Relaxed structures: Al0.1875Ga0.8125N/Al0.5625Ga0.4375N on AlN(0001)

Each layer is strained to the substrate's lattice, and an alloy is one quasirandom cell.

A superlattice of the two layers (Al20Ga28N48), relaxed in r2SCAN:
96
Lattice="6.204 0 0 -3.102 5.3728 0 0 0 30.8941" pbc="T T T"
N 1.553 0.936 0.646
N -0.001 3.539 0.628
N 3.103 3.536 0.622
N 4.651 0.935 0.704
Al 0.006 1.791 1.289
Al 3.096 1.794 1.298
Ga -1.553 4.475 1.289
Ga 1.554 4.466 1.299
N 0.004 1.792 3.172
N 3.099 1.832 3.192
N -1.585 4.457 3.242
N 1.585 4.455 3.248
Ga 1.552 0.901 3.873
Ga 4.653 0.902 3.865
Ga -0.001 3.576 3.885
Al 3.103 3.574 3.874
N 1.551 0.897 5.821
N 4.654 0.897 5.816
N 0 3.579 5.832
N 3.103 3.579 5.77
Ga 0 1.788 6.5
Ga 3.103 1.796 6.487
Ga -1.558 4.475 6.489
Ga 1.559 4.475 6.486
N 0 1.788 8.447
N 3.102 1.791 8.437
N -1.553 4.479 8.444
N 1.554 4.479 8.443
Ga 1.553 0.898 9.126
Ga 4.651 0.897 9.126
Ga 0.001 3.582 9.118
Ga 3.102 3.58 9.12
N 1.554 0.933 11.09
N 4.651 0.932 11.09
N 0.001 3.545 11.072
N 3.102 3.542 11.068
Al 0 1.787 11.702
Al 3.102 1.79 11.713
Ga -1.553 4.478 11.725
Ga 1.553 4.478 11.728
N -0.001 1.787 13.588
N 3.103 1.827 13.61
N -1.584 4.46 13.676
N 1.585 4.461 13.681
Ga 1.552 0.905 14.305
Ga 4.653 0.906 14.309
Ga -0.001 3.57 14.305
Al 3.103 3.57 14.293
N -0.002 3.537 16.248
N 3.105 3.536 16.182
N 1.55 0.933 16.262
N 4.655 0.935 16.273
Al 0.003 1.787 16.89
Al 3.099 1.796 16.872
Ga -1.559 4.47 16.886
Ga 1.56 4.467 16.877
N 0.034 1.811 18.781
N 3.067 1.817 18.764
N 1.556 4.434 18.826
N -1.555 4.473 18.844
Al 1.555 0.899 19.411
Ga 4.649 0.901 19.423
Al -0.002 3.578 19.427
Al 3.104 3.574 19.439
N 1.588 0.88 21.298
N -0.001 3.618 21.316
N 3.104 3.579 21.338
N 4.619 0.881 21.367
Al -1.551 4.484 21.942
Al 1.552 4.472 21.946
Ga 0.01 1.791 21.966
Al 3.093 1.793 21.958
N 3.064 1.772 23.846
N -1.552 4.524 23.84
N 1.55 4.48 23.83
N 0.034 1.772 23.906
Al 1.557 0.895 24.523
Ga 4.644 0.898 24.529
Ga -0.005 3.591 24.52
Ga 3.104 3.583 24.51
N 1.554 0.933 26.423
N 4.651 0.935 26.489
N -0.003 3.549 26.464
N 3.105 3.546 26.457
Al 0.009 1.788 27.084
Al 3.093 1.788 27.088
Ga -1.552 4.489 27.111
Ga 1.552 4.478 27.109
N 0.038 1.808 28.979
N 3.064 1.809 28.979
N 1.551 4.442 29.053
N -1.551 4.483 29.07
Al 1.552 0.906 29.642
Ga 4.652 0.908 29.648
Al -0.001 3.573 29.638
Al 3.103 3.572 29.637

A superlattice of the two layers (Al19Ga29N48), relaxed in r2SCAN:
96
Lattice="6.204 0 0 -3.102 5.3728 0 0 0 30.8941" pbc="T T T"
N 0.002 1.792 0.65
N 3.099 1.83 0.609
N -1.585 4.458 0.598
N 1.584 4.454 0.604
Ga 1.559 0.888 1.286
Ga 4.644 0.889 1.281
Ga -0.001 3.593 1.286
Al 3.103 3.583 1.262
N 1.554 0.893 3.229
N 4.651 0.893 3.226
N 0 3.586 3.232
N 3.103 3.584 3.163
Ga 0 1.789 3.894
Ga 3.103 1.8 3.887
Ga -1.559 4.474 3.896
Ga 1.56 4.474 3.893
N 0 1.788 5.842
N 3.102 1.792 5.835
N -1.554 4.479 5.847
N 1.554 4.479 5.845
Ga 1.553 0.899 6.524
Ga 4.651 0.899 6.524
Ga 0.001 3.581 6.513
Ga 3.102 3.579 6.52
N 1.554 0.933 8.486
N 4.65 0.933 8.486
N 0.001 3.544 8.463
N 3.102 3.541 8.462
Al 0 1.788 9.095
Al 3.102 1.79 9.109
Ga -1.553 4.476 9.115
Ga 1.553 4.476 9.117
N 0 1.789 10.981
N 3.103 1.829 11.004
N -1.584 4.457 11.061
N 1.585 4.458 11.065
Ga 1.552 0.901 11.686
Ga 4.653 0.902 11.69
Ga -0.001 3.573 11.695
Al 3.103 3.573 11.684
N 1.551 0.895 13.633
N 4.654 0.897 13.641
N -0.002 3.579 13.639
N 3.105 3.578 13.574
Ga 0.003 1.791 14.316
Ga 3.1 1.8 14.301
Ga -1.56 4.472 14.302
Ga 1.561 4.469 14.293
N 3.068 1.816 16.25
N 1.556 4.434 16.248
N 0.034 1.81 16.266
N -1.555 4.475 16.268
Al 1.555 0.892 16.865
Ga 4.649 0.893 16.877
Al -0.001 3.586 16.868
Al 3.104 3.582 16.881
N 1.587 0.876 18.748
N 4.619 0.879 18.817
N -0.001 3.622 18.758
N 3.104 3.582 18.781
Ga 0.01 1.793 19.411
Al 3.093 1.793 19.401
Al -1.55 4.483 19.39
Al 1.551 4.472 19.395
N 3.064 1.771 21.289
N -1.551 4.522 21.285
N 1.549 4.479 21.277
N 0.034 1.772 21.351
Al 1.557 0.894 21.966
Ga 4.644 0.897 21.976
Ga -0.005 3.59 21.967
Ga 3.104 3.582 21.951
N 1.553 0.932 23.868
N 4.651 0.934 23.936
N -0.003 3.547 23.908
N 3.105 3.544 23.895
Al 0.01 1.787 24.531
Al 3.093 1.79 24.53
Ga -1.553 4.485 24.551
Ga 1.553 4.474 24.55
N 0.038 1.81 26.431
N 3.063 1.813 26.422
N 1.553 4.437 26.49
N -1.553 4.478 26.505
Al 1.554 0.9 27.078
Ga 4.649 0.903 27.081
Al -0.001 3.578 27.084
Al 3.103 3.574 27.09
N 1.589 0.877 28.967
N 4.617 0.878 29.024
N 0 3.62 28.971
N 3.102 3.578 28.983
Ga 0.007 1.794 29.615
Al 3.096 1.798 29.615
Al -1.554 4.475 29.597
Al 1.555 4.468 29.607
